Relaxed structures from a DFT study of one Ni atom on free-standing pristine monolayer 1T-PtS2

They can include metastable forms and reference structures, such as a clean host or a free molecule. Learned potentials proposed many of the starting structures, and made any amorphous part.

A slab (NiPt16S32, net moment 2 μB), relaxed in r2SCAN+rVV10:
49
Lattice="14.0943 0 0 -7.0471 12.206 0 0 0 16" pbc="T T F"
S 7.926 8.549 6.209
S -4.321 11.748 6.209
S 6.079 11.748 6.209
S 0.879 2.533 6.332
S 7.926 2.544 6.313
S 4.4 2.551 6.324
S 11.452 2.551 6.325
S -0.882 5.596 6.335
S 2.64 5.596 6.334
S 6.157 5.594 6.324
S 9.695 5.594 6.325
S 0.879 8.646 6.335
S -2.654 8.652 6.332
S 4.412 8.653 6.332
S -0.878 11.693 6.325
S 2.636 11.693 6.324
Pt -6.168 10.681 7.263
Pt 2.65 1.516 7.564
Pt 6.166 1.528 7.561
Pt 9.686 1.528 7.561
Pt 13.202 1.516 7.565
Pt 0.879 4.573 7.58
Pt 4.406 4.577 7.572
Pt 7.926 4.576 7.561
Pt 11.447 4.577 7.573
Pt -0.887 7.633 7.58
Pt 2.645 7.632 7.58
Pt 6.178 7.627 7.564
Pt 9.674 7.627 7.565
Pt -2.65 10.695 7.565
Pt 0.879 10.685 7.572
Pt 4.407 10.695 7.565
S 0.879 0.395 8.777
S 4.404 0.511 8.816
S 7.926 0.515 8.813
S 11.448 0.511 8.816
S -0.882 3.552 8.83
S 2.64 3.552 8.829
S 6.169 3.558 8.813
S 9.683 3.558 8.813
S -2.652 6.618 8.83
S 0.879 6.613 8.825
S 4.41 6.618 8.829
S 7.926 6.611 8.816
S -4.506 9.722 8.777
S -0.891 9.668 8.83
S 2.649 9.668 8.829
S 6.263 9.721 8.777
Ni 7.924 10.682 9.791

A slab (NiPt16S32, net moment 2 μB), relaxed in r2SCAN+rVV10:
49
Lattice="14.0943 0 0 -7.0471 12.206 0 0 0 16" pbc="T T F"
S 0.872 2.535 6.506
S 4.401 2.543 6.459
S 7.928 2.543 6.46
S 11.456 2.535 6.506
S -0.883 5.595 6.484
S 2.639 5.596 6.467
S 6.164 5.598 6.46
S 9.689 5.597 6.467
S -2.645 8.647 6.483
S 0.879 8.648 6.483
S 4.407 8.658 6.506
S 7.921 8.658 6.506
S -4.418 11.697 6.506
S -0.883 11.697 6.467
S 2.652 11.698 6.506
S 6.164 11.699 6.574
Pt 2.648 1.531 7.743
Pt 6.164 1.532 7.702
Pt 9.68 1.531 7.743
Pt -2.646 4.583 7.732
Pt 0.88 4.583 7.732
Pt 4.407 4.576 7.702
Pt 7.922 4.576 7.702
Pt -4.403 7.627 7.732
Pt -0.883 7.63 7.731
Pt 2.637 7.627 7.732
Pt 6.164 7.622 7.743
Pt -2.64 10.68 7.732
Pt 0.874 10.68 7.732
Pt -0.883 1.561 7.786
Pt -6.139 10.664 7.786
Pt 4.373 10.664 7.785
S 4.418 0.514 8.973
S 7.91 0.514 8.973
S -0.883 3.596 8.999
S 2.653 3.573 8.973
S 6.164 3.561 8.953
S 9.676 3.573 8.973
S -2.644 6.613 8.977
S 0.879 6.613 8.977
S 4.398 6.597 8.973
S 7.93 6.597 8.973
S -4.376 9.647 9
S 2.611 9.647 8.999
S -0.883 9.664 8.977
S 0.927 0.538 9.136
S 11.402 0.537 9.136
S 6.163 9.609 9.136
Ni 6.165 11.699 9.541

A slab (NiPt16S32, net moment 2 μB), relaxed in r2SCAN+rVV10:
49
Lattice="14.0943 0 0 -7.0471 12.206 0 0 0 16" pbc="T T F"
S 4.469 2.579 6.139
S 7.92 2.591 6.143
S 6.204 5.585 6.143
S 0.903 2.562 6.182
S 11.489 2.552 6.193
S -0.851 5.617 6.176
S 2.67 5.62 6.166
S 9.725 5.617 6.174
S -2.611 8.669 6.177
S 0.911 8.67 6.175
S 4.435 8.678 6.181
S 7.955 8.673 6.185
S -4.378 11.72 6.184
S -0.848 11.717 6.172
S 2.687 11.721 6.19
S 6.205 11.718 6.181
Pt -0.846 1.552 7.437
Pt 2.682 1.558 7.423
Pt 6.197 1.553 7.409
Pt 9.699 1.56 7.42
Pt -2.612 4.598 7.426
Pt 0.914 4.602 7.422
Pt 4.443 4.597 7.397
Pt 7.956 4.6 7.411
Pt -4.373 7.649 7.426
Pt 2.673 7.649 7.421
Pt 6.193 7.64 7.425
Pt -0.85 7.651 7.425
Pt -6.124 10.698 7.438
Pt -2.608 10.705 7.425
Pt 0.912 10.705 7.425
Pt 4.434 10.7 7.433
S 0.871 0.5 8.748
S 4.445 0.54 8.664
S 7.949 0.539 8.667
S -0.847 3.588 8.678
S 2.687 3.59 8.659
S 6.194 3.585 8.657
S 9.709 3.586 8.668
S -2.611 6.632 8.672
S 0.914 6.634 8.671
S 4.435 6.621 8.661
S 7.957 6.624 8.667
S -4.363 9.681 8.678
S -0.848 9.687 8.672
S 2.672 9.683 8.676
S 6.202 9.749 8.749
S 11.589 0.469 8.772
Ni 6.241 11.706 9.861

A slab (NiPt16S32, net moment 2 μB), relaxed in r2SCAN+rVV10:
49
Lattice="14.0943 0 0 -7.0471 12.206 0 0 0 16" pbc="T T F"
Ni 11.45 0.51 6.457
S 11.45 2.599 6.864
S 2.593 11.671 6.864
S 6.212 11.672 6.864
S 4.402 2.545 7.025
S 0.909 2.562 7.002
S 7.896 2.562 7.002
S -0.879 5.612 7.029
S 2.641 5.596 7.025
S 6.164 5.596 7.025
S 9.684 5.612 7.029
S -2.645 8.647 7.05
S 0.867 8.636 7.029
S 4.403 8.612 7.002
S 7.938 8.636 7.029
S -4.39 11.694 7.029
S -0.899 11.694 7.029
Pt -0.853 1.544 8.215
Pt 9.658 1.544 8.215
Pt 4.402 10.648 8.215
Pt 2.645 1.528 8.27
Pt 6.16 1.528 8.269
Pt -2.645 4.586 8.259
Pt 0.882 4.582 8.27
Pt 4.402 4.579 8.271
Pt 7.923 4.582 8.27
Pt -4.402 7.633 8.301
Pt -0.887 7.633 8.301
Pt 2.64 7.626 8.269
Pt 6.165 7.626 8.269
Pt -6.161 10.678 8.259
Pt -2.645 10.677 8.301
Pt 0.872 10.678 8.259
S 11.45 0.51 9.426
S 0.867 0.511 9.496
S 4.402 0.512 9.535
S 7.938 0.511 9.495
S -0.888 3.551 9.496
S 2.64 3.561 9.518
S 6.165 3.561 9.518
S 9.693 3.551 9.495
S -2.645 6.61 9.542
S 0.881 6.612 9.535
S 4.402 6.614 9.518
S 7.924 6.612 9.535
S -4.409 9.666 9.542
S -0.881 9.666 9.543
S 2.648 9.674 9.495
S 6.157 9.674 9.495
